Relaxed structures from a DFT study of these cases:
- a Ga dangling bond (backed by three N) with added F near the interface of SiO2 on the polar faces of Al0.25Ga0.75N
- a Ga dangling bond (backed by three N) near the interface of SiO2 on the polar faces of Al0.25Ga0.75N

They can include metastable forms and reference structures, such as a clean host or a free molecule. Learned potentials proposed many of the starting structures, and made any amorphous part.

A periodic cell (Al20FGa59H6N75O73Si33, charge +1), relaxed in HSE06:
267
Lattice="11.4786 0 0 -0.4415 11.4701 0 0.8757 -0.6175 24.9292" pbc="T T T"
N 2.226 8.884 0.383
N 8.477 7.206 0.455
N 4.6 11.156 0.528
N 9.356 4.208 0.687
N 6.219 4.913 0.701
N 3.233 5.743 0.662
N 0.116 6.486 0.684
N 5.383 7.974 0.717
N 1.834 0.466 0.839
N 0.989 3.44 0.847
N 10.691 9.603 0.825
N 7.761 10.397 0.785
N 10.332 1.179 0.919
N 7.191 1.961 0.864
N 4.103 2.77 0.934
Ga 3.999 9.408 1.052
Ga 3.698 0.927 1.242
Ga 1.877 7.063 1.213
Ga 10.258 7.748 1.23
Ga 7.261 8.581 1.193
Al 0.983 10.123 1.226
Ga 6.773 0.14 1.306
Ga 11.109 4.745 1.331
Ga 7.986 5.456 1.252
Al 4.963 6.144 1.276
Al 0.548 1.702 1.446
Ga 8.979 2.443 1.402
Ga 2.738 4.021 1.417
Al 9.445 10.909 1.429
Ga 5.878 3.222 1.509
N 3.99 9.345 3.048
N 7.153 8.547 3.127
N 1.018 10.046 3.143
N 3.669 0.945 3.227
N 4.952 6.242 3.163
N 1.926 7.043 3.206
N 10.214 7.758 3.221
N 6.757 0.145 3.263
N 0.583 1.694 3.312
N 11.123 4.735 3.283
N 7.978 5.511 3.259
Al 5.357 8.063 3.251
N 9.386 10.838 3.306
N 8.94 2.46 3.35
N 5.878 3.28 3.43
N 2.768 4.06 3.356
Al 2.283 8.805 3.742
Ga 1.909 0.377 3.836
Ga 10.724 9.543 3.848
Ga 4.533 11.135 3.778
Ga 10.283 1.167 3.921
Ga 4.083 2.721 3.936
Ga 0.992 3.486 3.938
Ga 9.344 4.266 3.932
Al 6.258 5.067 3.946
Al 3.24 5.81 3.889
Ga 0.116 6.522 3.864
Ga 8.435 7.289 3.912
Ga 7.607 10.296 3.901
Ga 7.18 1.932 3.963
F 5.261 8.238 4.987
N 2.337 8.767 5.671
N 1.922 0.364 5.789
N 3.251 5.822 5.813
N 0.149 6.487 5.844
N 10.742 9.535 5.802
N 4.574 11.077 5.763
N 10.293 1.134 5.859
N 7.163 1.884 5.902
N 4.097 2.691 5.88
N 0.981 3.478 5.872
N 9.397 4.267 5.886
N 6.234 5.125 5.874
N 8.39 7.336 5.898
Al 4.081 9.314 5.937
N 7.566 10.299 5.879
Ga 3.68 0.872 6.446
Al 1.91 7.012 6.392
Ga 1.034 10.057 6.42
Ga 9.403 10.799 6.448
Al 6.743 0.111 6.461
Ga 0.604 1.643 6.456
Ga 8.964 2.429 6.46
Ga 5.874 3.249 6.496
Ga 2.769 3.998 6.461
Al 11.161 4.723 6.455
Ga 10.252 7.773 6.469
Ga 8.033 5.519 6.562
Ga 4.905 6.316 6.788
Ga 7.12 8.609 6.776
N 4.97 8.447 7.21
N 11.216 4.65 8.338
N 1.994 6.918 8.296
N 6.82 0.056 8.363
N 3.737 0.82 8.405
N 0.694 1.545 8.397
N 9.011 2.362 8.377
N 5.907 3.186 8.45
N 2.842 3.887 8.397
N 10.336 7.747 8.415
N 1.155 10.041 8.387
N 9.487 10.744 8.385
N 8.067 5.425 8.518
N 4.396 9.015 8.503
N 5.102 6.124 8.713
N 7.272 8.441 8.682
Al 4.158 2.634 8.941
Ga 0.182 6.442 8.939
Ga 2.466 8.682 8.901
Al 2.009 0.329 9.025
Ga 10.353 1.081 8.97
Ga 7.247 1.868 9.025
Ga 1.06 3.358 9.035
Ga 9.454 4.14 9.029
Ga 4.651 10.976 9.012
Ga 3.291 5.619 9.134
Ga 10.841 9.515 9.079
Ga 7.739 10.275 9.096
Al 6.382 4.862 9.229
Ga 8.63 7.186 9.207
Al 5.586 7.858 9.376
N 4.136 2.68 10.778
N 2.443 8.645 10.835
N 10.35 1.084 10.869
N 9.483 4.068 10.937
N 0.221 6.456 10.86
N 2.042 0.349 10.976
N 7.303 1.864 10.974
N 1.031 3.271 10.978
N 7.768 10.263 10.997
N 4.589 10.961 10.995
N 3.232 5.674 11.104
N 8.628 7.189 11.14
N 10.896 9.552 11.075
N 6.377 4.864 11.175
Al 1.925 6.925 11.243
N 5.432 8.008 11.295
Ga 3.85 0.945 11.472
Ga 11.245 4.64 11.528
Ga 6.847 0.073 11.554
Al 0.595 1.499 11.552
Al 9.075 2.33 11.553
Ga 5.869 3.02 11.615
Ga 1.25 10.012 11.565
Ga 9.512 10.81 11.586
Ga 2.781 3.824 11.68
Ga 8.221 5.348 11.722
Al 4.011 9.281 11.69
Ga 10.428 7.708 11.78
Ga 7.316 8.499 11.78
Ga 5.028 6.138 11.892
O 5.119 1.947 13.044
O 2.718 9.699 13.093
O 11.749 0.89 13.16
O 9.373 2.105 13.242
H 2.814 3.645 13.195
O 6.955 -0.131 13.318
O 11.418 5.139 13.257
H 10.732 7.864 13.281
O 8.737 5.162 13.426
O 7.615 8.884 13.533
O 5.018 5.964 13.702
O 9.117 11.025 13.757
Si 10.347 1.056 13.965
Si 7.539 10.385 14.086
Si 10.133 5.203 14.216
O 3.309 7.672 14.613
Si 5.243 2.256 14.655
Si 3.027 9.25 14.683
O 6.421 3.388 14.784
O 4.402 10.031 14.922
Si 4.146 6.327 15.003
O 3.774 2.713 15.145
O 10.112 6.535 15.171
O 10.242 3.982 15.253
O 2.985 5.214 15.253
O 10.683 1.431 15.493
O 5.634 0.998 15.569
O 6.932 10.459 15.593
O 1.207 3.177 15.72
Si 2.725 3.725 15.837
O 1.884 9.519 15.789
O 7.763 5.585 15.892
Si 5.384 10.901 15.869
Si 11.121 2.913 16.041
Si 7.147 4.068 16.074
Si 8.961 6.656 16.283
O 5.03 6.566 16.373
O 8.649 8.251 16.515
O 10.918 9.647 16.626
O 8.176 3.02 16.744
Si 0.965 9.388 17.136
O 5.949 4.261 17.15
Si 9.478 9.382 17.342
O 3.036 3.777 17.396
O 4.875 10.569 17.356
O 10.657 3.011 17.598
O 8.623 10.734 17.629
Si 5.603 5.747 17.687
O 9.479 6.164 17.736
O 1.077 7.94 17.894
Si 9.096 2.953 18.086
O 1.43 10.544 18.192
O 6.936 6.262 18.5
Si 3.14 4.613 18.749
O 4.413 5.617 18.762
O 9.885 8.899 18.837
Si 5.37 -0.447 18.905
O 8.88 1.577 18.879
O 1.834 5.548 18.929
Si 8.448 5.765 18.919
Si 8.473 0.028 18.953
O 4.492 0.905 19.122
O 8.616 4.156 19.076
O 6.9 -0.074 19.158
Si 1.387 7.065 19.247
Si 1.67 -0.367 19.712
O 3.354 3.441 19.82
O 4.446 9.741 19.794
O 2.088 1.177 19.925
O 2.613 7.806 19.991
Si 3.561 1.863 20.058
O 11.175 10.886 20.132
Si 9.955 9.841 20.161
O 8.917 6.499 20.274
O 11.589 6.884 20.252
O 8.649 10.764 20.261
Si 3.249 9.114 20.687
O 2.114 10.258 20.763
Si 10.199 7.135 21.026
O 10.067 8.726 21.305
O 4.286 1.921 21.497
O 5.751 -0.205 22.058
O 3.591 8.687 22.228
O 10.097 6.483 22.543
Si 5.206 1.201 22.576
O 5.324 4.22 23.203
O 1.468 7.372 23.222
O 6.113 8.695 23.223
O 11.455 4.3 23.292
O 2.718 4.786 23.274
O 6.406 1.968 23.356
O 10.144 1.96 23.401
O 8.753 4.159 23.362
O 7.38 6.309 23.397
O 8.213 -0.512 23.502
O 1.514 0.958 23.495
O 4.679 6.641 23.53
Si 2.612 8.439 23.506
Ga 6.027 10.454 23.477
Ga 1.145 5.621 23.644
Si 8.949 6.773 23.642
O 8.73 8.366 23.556
O 1.943 9.93 23.642
O 10.34 10.397 23.581
O 4.099 0.693 23.73
Ga 6.996 3.738 23.683
Si 10.17 3.507 23.794
Si 4.169 5.113 23.789
Si 6.132 7.273 23.841
Ga 11.25 0.645 23.858
Si 8.867 9.909 23.944
Si 2.672 0.006 24.009
H 11.491 9.077 24.736
H 8.032 1.338 24.769
H 1.888 2.8 24.753
H 5.09 2.216 24.853

A periodic cell (Al20FGa59H6N75O73Si33, net moment 1 μB), relaxed in HSE06:
267
Lattice="11.4786 0 0 -0.4415 11.4701 0 0.8757 -0.6175 24.9292" pbc="T T T"
N 8.53 7.153 0.439
N 2.253 8.839 0.37
N 4.639 11.111 0.517
N 9.407 4.152 0.687
N 6.252 4.877 0.729
N 3.291 5.713 0.698
N 0.171 6.441 0.698
N 5.434 7.935 0.685
N 10.746 9.566 0.842
N 7.799 10.362 0.79
N 1.888 0.409 0.857
N 10.378 1.133 0.929
N 7.229 1.898 0.872
N 4.137 2.702 0.949
N 1.039 3.393 0.858
Ga 4.034 9.357 1.04
Ga 8.037 5.405 1.244
Ga 1.926 7.034 1.249
Ga 10.31 7.708 1.23
Ga 7.305 8.531 1.177
Ga 6.792 0.077 1.347
Ga 3.751 0.855 1.306
Ga 11.159 4.698 1.341
Al 5.019 6.14 1.321
Al 1.042 10.067 1.278
Ga 9.017 2.389 1.412
Ga 2.79 3.975 1.429
Al 9.485 10.862 1.442
Al 0.598 1.652 1.459
Ga 5.914 3.163 1.504
N 3.987 9.293 2.972
N 7.246 8.477 3.091
N 8.037 5.446 3.238
N 5.016 6.254 3.24
N 1.977 7.013 3.242
N 10.286 7.713 3.21
N 1.079 9.989 3.194
N 6.764 0.065 3.299
N 3.726 0.866 3.28
N 0.628 1.645 3.322
N 11.171 4.69 3.287
Al 5.414 8.095 3.328
N 9.434 10.792 3.313
N 8.972 2.4 3.354
N 5.912 3.213 3.415
N 2.818 4.011 3.362
Al 2.384 8.771 3.832
Ga 1.953 0.33 3.876
Ga 10.324 1.118 3.931
Ga 1.036 3.439 3.945
Ga 9.393 4.206 3.929
Al 6.324 4.991 3.923
Al 3.276 5.766 3.908
Ga 0.174 6.48 3.876
Ga 8.514 7.223 3.871
Ga 10.775 9.5 3.863
Ga 7.648 10.237 3.915
Ga 4.552 10.995 3.908
Ga 7.207 1.858 3.967
Ga 4.125 2.657 3.953
F 5.495 8.971 4.8
N 1.943 0.337 5.824
N 6.336 4.939 5.824
N 3.25 5.736 5.815
N 8.529 7.243 5.842
N 2.463 8.737 5.783
N 10.793 9.505 5.815
N 10.323 1.105 5.866
N 7.204 1.815 5.904
N 4.117 2.651 5.893
N 0.996 3.436 5.877
N 9.447 4.213 5.877
N 0.211 6.451 5.852
N 7.637 10.274 5.891
N 4.579 11.031 5.908
Al 1.962 6.986 6.423
Ga 1.084 10.021 6.448
Al 6.768 0.065 6.493
Ga 3.699 0.846 6.497
Ga 0.619 1.612 6.472
Ga 8.989 2.39 6.46
Ga 5.911 3.15 6.497
Ga 2.773 3.945 6.464
Al 11.193 4.695 6.456
Ga 8.084 5.461 6.53
Ga 10.322 7.735 6.46
Al 4.169 9.269 6.532
Ga 9.442 10.774 6.457
Ga 4.995 6.075 6.63
N 5.447 7.888 6.576
Ga 7.266 8.497 6.638
N 11.193 4.665 8.341
N 1.952 6.961 8.329
N 6.771 0.097 8.397
N 0.656 1.572 8.416
N 8.986 2.381 8.38
N 2.811 3.917 8.402
N 10.293 7.763 8.412
N 1.074 10.088 8.42
N 9.45 10.767 8.396
N 3.674 0.896 8.454
N 5.878 3.214 8.455
N 8.041 5.443 8.488
N 4.157 9.272 8.463
N 5.054 6.181 8.619
N 7.2 8.488 8.593
Ga 0.14 6.46 8.941
Ga 10.32 1.099 8.978
Ga 7.22 1.898 9.035
Al 4.122 2.68 8.958
Ga 1.036 3.382 9.041
Ga 9.426 4.161 9.023
Ga 2.377 8.758 8.956
Al 1.962 0.365 9.052
Ga 3.258 5.669 9.092
Ga 10.787 9.535 9.08
Ga 7.68 10.3 9.056
Ga 4.566 11.063 9.066
Al 6.341 4.923 9.193
Ga 8.552 7.223 9.166
Al 5.433 8.003 9.164
N 4.096 2.73 10.796
N 10.31 1.115 10.882
N 9.442 4.1 10.935
N 0.162 6.48 10.865
N 2.353 8.675 10.888
N 1.997 0.384 11.004
N 7.266 1.913 10.985
N 0.996 3.303 10.985
N 7.707 10.305 10.967
N 6.333 4.918 11.143
N 3.192 5.714 11.071
N 8.56 7.231 11.101
N 10.835 9.579 11.083
N 4.542 11.033 11.051
Al 1.87 6.947 11.23
N 5.352 8.075 11.171
Ga 3.802 1.001 11.506
Ga 11.204 4.668 11.523
Ga 6.802 0.12 11.557
Al 0.555 1.535 11.56
Al 9.035 2.365 11.559
Ga 5.832 3.074 11.602
Ga 1.182 10.05 11.588
Ga 9.45 10.834 11.561
Ga 2.746 3.878 11.676
Ga 8.175 5.395 11.696
Ga 7.229 8.541 11.704
Al 3.951 9.333 11.663
Ga 4.981 6.215 11.818
Ga 10.357 7.738 11.761
O 5.088 1.99 13.048
O 2.692 9.746 13.117
O 11.723 0.936 13.175
O 9.335 2.133 13.25
H 2.775 3.719 13.195
O 6.955 -0.052 13.325
O 11.395 5.148 13.258
H 10.628 7.862 13.271
O 8.709 5.216 13.404
O 7.536 8.924 13.472
O 4.981 6.054 13.646
O 9.097 11.041 13.751
Si 10.313 1.079 13.961
Si 7.512 10.414 14.058
Si 10.102 5.231 14.201
Si 5.22 2.273 14.656
O 3.266 7.701 14.654
Si 3.011 9.285 14.688
O 6.392 3.414 14.788
O 4.399 10.046 14.929
Si 4.133 6.361 14.977
O 3.748 2.715 15.155
O 10.198 4.008 15.244
O 2.995 5.226 15.241
O 10.095 6.555 15.17
O 10.649 1.458 15.493
O 5.621 1.018 15.574
O 6.928 10.473 15.578
O 1.177 3.218 15.706
Si 2.705 3.745 15.826
O 1.88 9.57 15.806
O 7.75 5.596 15.895
Si 5.384 10.919 15.864
Si 11.091 2.944 16.025
Si 7.131 4.081 16.075
O 5.034 6.575 16.348
Si 8.948 6.67 16.283
O 8.641 8.266 16.523
O 10.914 9.664 16.633
O 8.155 3.025 16.742
Si 0.962 9.408 17.145
O 5.939 4.272 17.158
Si 9.473 9.398 17.345
O 3.004 3.789 17.39
O 4.895 10.575 17.357
O 10.637 3.044 17.588
O 8.614 10.747 17.631
Si 5.589 5.765 17.672
O 9.466 6.175 17.734
O 1.078 7.948 17.884
Si 9.08 2.969 18.08
O 1.42 10.551 18.217
O 6.92 6.282 18.491
Si 3.134 4.615 18.746
O 4.396 5.634 18.743
O 9.887 8.922 18.84
Si 5.377 -0.45 18.907
O 8.876 1.592 18.875
O 1.827 5.548 18.94
Si 8.429 5.78 18.913
Si 8.473 0.042 18.958
O 4.49 0.897 19.114
O 8.591 4.17 19.069
O 6.902 -0.065 19.174
Si 1.385 7.072 19.239
Si 1.682 -0.367 19.743
O 3.374 3.438 19.811
O 4.454 9.733 19.789
O 2.104 1.177 19.959
O 2.613 7.811 19.978
Si 3.582 1.861 20.069
O 11.578 6.899 20.229
Si 9.959 9.851 20.174
O 11.189 10.884 20.171
O 8.904 6.512 20.265
O 8.661 10.786 20.263
Si 3.264 9.102 20.693
O 2.137 10.254 20.778
Si 10.194 7.135 21.018
O 10.053 8.723 21.306
O 4.34 1.91 21.489
O 5.782 -0.239 22.06
O 3.61 8.645 22.221
O 10.114 6.454 22.516
Si 5.242 1.17 22.578
O 5.358 4.175 23.23
O 1.494 7.332 23.212
O 6.148 8.653 23.19
O 11.483 4.284 23.292
O 2.763 4.741 23.312
O 6.449 1.931 23.355
O 10.207 1.922 23.386
O 8.79 4.108 23.381
O 7.42 6.266 23.373
O 8.252 -0.559 23.482
O 1.558 0.919 23.526
O 4.717 6.6 23.524
Si 2.636 8.401 23.511
Ga 6.064 10.413 23.481
Si 8.985 6.731 23.637
O 8.765 8.325 23.571
O 1.983 9.898 23.629
O 10.378 10.355 23.587
O 4.129 0.67 23.72
Ga 7.03 3.699 23.709
Ga 1.192 5.584 23.667
Si 10.216 3.464 23.799
Si 4.215 5.079 23.824
Si 6.173 7.236 23.826
Ga 11.293 0.601 23.877
Si 2.721 -0.038 24.029
Si 8.903 9.872 23.954
H 8.07 1.255 24.777
H 1.939 2.748 24.764
H 11.561 9.051 24.752
H 5.104 2.121 24.866

A periodic cell (Al20FGa59H6N75O73Si33, net moment 1 μB), relaxed in HSE06:
267
Lattice="11.4786 0 0 -0.4415 11.4701 0 0.8757 -0.6175 24.9292" pbc="T T T"
N 8.526 7.167 0.44
N 2.306 8.836 0.435
N 3.253 5.682 0.622
N 4.644 11.069 0.58
N 9.399 4.161 0.676
N 6.261 4.861 0.673
N 0.172 6.437 0.692
N 5.437 7.92 0.669
N 10.765 9.568 0.844
N 7.812 10.381 0.784
N 1.895 0.412 0.88
N 10.382 1.141 0.925
N 7.228 1.908 0.875
N 1.029 3.386 0.851
N 4.149 2.692 0.962
Ga 8.025 5.414 1.239
Al 4.986 6.093 1.228
Ga 1.93 7.017 1.246
Ga 10.313 7.709 1.227
Ga 7.299 8.556 1.166
Ga 4.096 9.307 1.16
Ga 3.761 0.847 1.324
Ga 11.151 4.697 1.336
Al 1.063 10.063 1.289
Ga 6.808 0.092 1.355
Ga 9.018 2.398 1.406
Ga 2.785 3.961 1.412
Al 9.501 10.867 1.433
Al 0.599 1.652 1.468
Ga 5.922 3.183 1.517
N 4.912 6.121 3.067
N 7.248 8.555 3.071
N 8.023 5.472 3.23
N 1.972 7.009 3.24
N 10.289 7.724 3.208
N 4.147 9.196 3.205
N 1.128 9.977 3.205
N 6.783 0.098 3.305
N 3.745 0.843 3.296
N 0.631 1.638 3.329
N 2.793 3.98 3.35
N 11.163 4.693 3.284
N 9.461 10.804 3.306
N 8.976 2.413 3.352
N 5.919 3.238 3.428
Al 5.506 7.894 3.385
Ga 1.962 0.327 3.881
Ga 10.326 1.13 3.931
Ga 4.134 2.662 3.946
Ga 1.023 3.435 3.945
Ga 9.376 4.227 3.921
Al 6.288 5.055 3.95
Al 3.255 5.735 3.869
Ga 0.167 6.483 3.873
Ga 8.502 7.254 3.882
Al 2.409 8.744 3.879
Ga 10.795 9.5 3.859
Ga 7.672 10.276 3.889
Ga 4.595 11.004 3.924
Ga 7.209 1.892 3.975
F 6.272 7.103 4.734
N 1.938 0.342 5.829
N 3.265 5.763 5.796
N 2.401 8.75 5.814
N 10.776 9.514 5.811
N 10.318 1.112 5.867
N 7.197 1.817 5.912
N 4.113 2.651 5.89
N 0.998 3.447 5.879
N 9.439 4.219 5.873
N 6.31 4.92 5.874
N 0.209 6.452 5.851
N 8.559 7.259 5.867
N 7.619 10.281 5.864
N 4.589 11.017 5.895
Al 1.951 6.98 6.425
N 5.368 8.07 6.437
Ga 9.428 10.779 6.446
Al 6.77 0.068 6.493
Ga 3.692 0.859 6.486
Ga 0.616 1.625 6.472
Ga 8.981 2.399 6.459
Ga 5.902 3.155 6.514
Ga 2.785 3.965 6.454
Al 11.185 4.7 6.453
Ga 8.075 5.468 6.527
Ga 10.328 7.74 6.471
Ga 1.042 10.038 6.46
Ga 5.008 6.174 6.628
Ga 7.246 8.51 6.609
Al 4.049 9.342 6.552
N 11.187 4.667 8.34
N 1.946 6.957 8.332
N 6.766 0.096 8.395
N 3.674 0.891 8.445
N 0.653 1.575 8.417
N 8.981 2.383 8.381
N 2.812 3.921 8.397
N 10.294 7.769 8.424
N 1.065 10.092 8.43
N 9.439 10.768 8.388
N 5.871 3.21 8.472
N 8.038 5.446 8.49
N 4.148 9.264 8.459
N 5.055 6.207 8.609
N 7.177 8.486 8.566
Ga 0.134 6.459 8.946
Ga 10.314 1.101 8.974
Ga 7.217 1.9 9.037
Al 4.117 2.679 8.959
Ga 1.034 3.388 9.036
Ga 9.42 4.164 9.022
Ga 2.357 8.751 8.962
Ga 7.672 10.294 9.049
Al 1.958 0.369 9.053
Ga 3.264 5.672 9.087
Ga 10.776 9.539 9.087
Ga 4.566 11.067 9.069
Al 6.333 4.93 9.183
Ga 8.542 7.227 9.153
Al 5.428 8.005 9.179
N 4.087 2.728 10.796
N 10.305 1.115 10.879
N 9.437 4.101 10.935
N 0.158 6.481 10.869
N 2.348 8.676 10.892
N 1.995 0.385 11.005
N 7.262 1.912 10.987
N 0.992 3.305 10.982
N 7.702 10.302 10.96
N 4.537 11.033 11.049
N 6.326 4.922 11.138
N 3.192 5.715 11.068
N 8.552 7.235 11.091
N 10.828 9.582 11.087
Al 1.867 6.944 11.232
N 5.347 8.08 11.176
Ga 3.799 1.003 11.515
Ga 11.199 4.667 11.523
Ga 6.799 0.119 11.554
Al 0.55 1.537 11.556
Al 9.031 2.367 11.558
Ga 5.826 3.076 11.595
Ga 1.174 10.054 11.588
Ga 9.442 10.837 11.562
Ga 2.74 3.879 11.675
Ga 8.17 5.397 11.69
Ga 7.226 8.542 11.706
Al 3.944 9.335 11.671
Ga 4.978 6.214 11.82
Ga 10.348 7.738 11.758
O 5.081 1.989 13.047
O 2.693 9.748 13.121
O 11.72 0.939 13.171
O 9.332 2.135 13.248
H 2.771 3.726 13.195
O 6.95 -0.057 13.322
O 11.395 5.145 13.259
H 10.613 7.86 13.269
O 8.709 5.226 13.398
O 7.536 8.925 13.473
O 4.981 6.052 13.648
O 9.094 11.044 13.746
Si 10.311 1.083 13.959
Si 7.51 10.415 14.057
Si 10.1 5.232 14.199
Si 5.216 2.274 14.656
O 3.268 7.7 14.651
Si 3.014 9.284 14.692
O 6.39 3.413 14.786
O 4.403 10.042 14.931
Si 4.135 6.361 14.979
O 3.746 2.717 15.159
O 10.193 4.008 15.24
O 2.997 5.227 15.247
O 10.097 6.554 15.17
O 10.648 1.46 15.49
O 5.618 1.017 15.572
O 6.93 10.478 15.578
O 1.175 3.222 15.706
Si 2.703 3.747 15.832
O 1.886 9.566 15.814
O 7.753 5.595 15.894
Si 5.385 10.919 15.866
Si 11.088 2.946 16.023
Si 7.13 4.08 16.073
O 5.037 6.579 16.349
Si 8.95 6.669 16.284
O 8.646 8.265 16.524
O 10.923 9.658 16.641
O 8.153 3.023 16.741
O 5.938 4.274 17.156
Si 0.97 9.402 17.155
Si 9.478 9.395 17.349
O 2.998 3.79 17.396
O 4.897 10.577 17.358
O 10.635 3.045 17.586
O 8.62 10.745 17.632
Si 5.592 5.766 17.672
O 9.468 6.173 17.735
O 1.089 7.943 17.895
Si 9.078 2.969 18.079
O 1.432 10.543 18.227
O 6.923 6.283 18.491
O 4.4 5.634 18.744
Si 3.14 4.613 18.754
O 9.889 8.919 18.844
Si 5.38 -0.451 18.91
O 8.877 1.591 18.873
Si 8.432 5.779 18.916
Si 8.477 0.041 18.959
O 1.836 5.547 18.959
O 4.498 0.898 19.118
O 8.59 4.169 19.068
O 6.907 -0.07 19.176
Si 1.393 7.072 19.254
Si 1.688 -0.369 19.75
O 3.39 3.434 19.816
O 4.454 9.735 19.791
O 2.106 1.177 19.954
O 2.616 7.814 19.998
Si 3.585 1.856 20.074
O 11.584 6.9 20.241
Si 9.963 9.851 20.177
O 11.195 10.881 20.173
O 8.91 6.509 20.267
O 8.666 10.788 20.265
Si 3.271 9.108 20.708
O 2.143 10.261 20.795
Si 10.197 7.136 21.023
O 10.054 8.723 21.308
O 4.326 1.888 21.503
O 5.775 -0.258 22.083
O 3.634 8.658 22.232
O 10.119 6.467 22.525
Si 5.24 1.157 22.588
O 5.375 4.198 23.171
O 2.759 4.739 23.213
O 6.157 8.65 23.168
O 8.795 4.1 23.336
O 11.486 4.288 23.284
O 1.546 7.331 23.259
O 6.441 1.929 23.355
O 10.221 1.924 23.378
O 7.423 6.275 23.366
O 8.232 -0.55 23.499
O 1.575 0.897 23.523
O 4.704 6.607 23.509
Si 2.696 8.392 23.545
Ga 6.05 10.393 23.509
Si 8.983 6.748 23.639
O 8.762 8.342 23.571
O 10.374 10.37 23.572
O 4.144 0.66 23.748
Ga 7.037 3.693 23.677
Ga 1.206 5.574 23.66
O 2.022 9.879 23.677
Si 10.215 3.468 23.785
Si 4.202 5.069 23.758
Si 6.167 7.237 23.812
Ga 11.306 0.607 23.875
Si 8.901 9.89 23.951
Si 2.735 -0.046 24.052
H 8.063 1.269 24.781
H 1.921 2.732 24.757
H 11.592 9.049 24.754
H 5.129 2.103 24.879
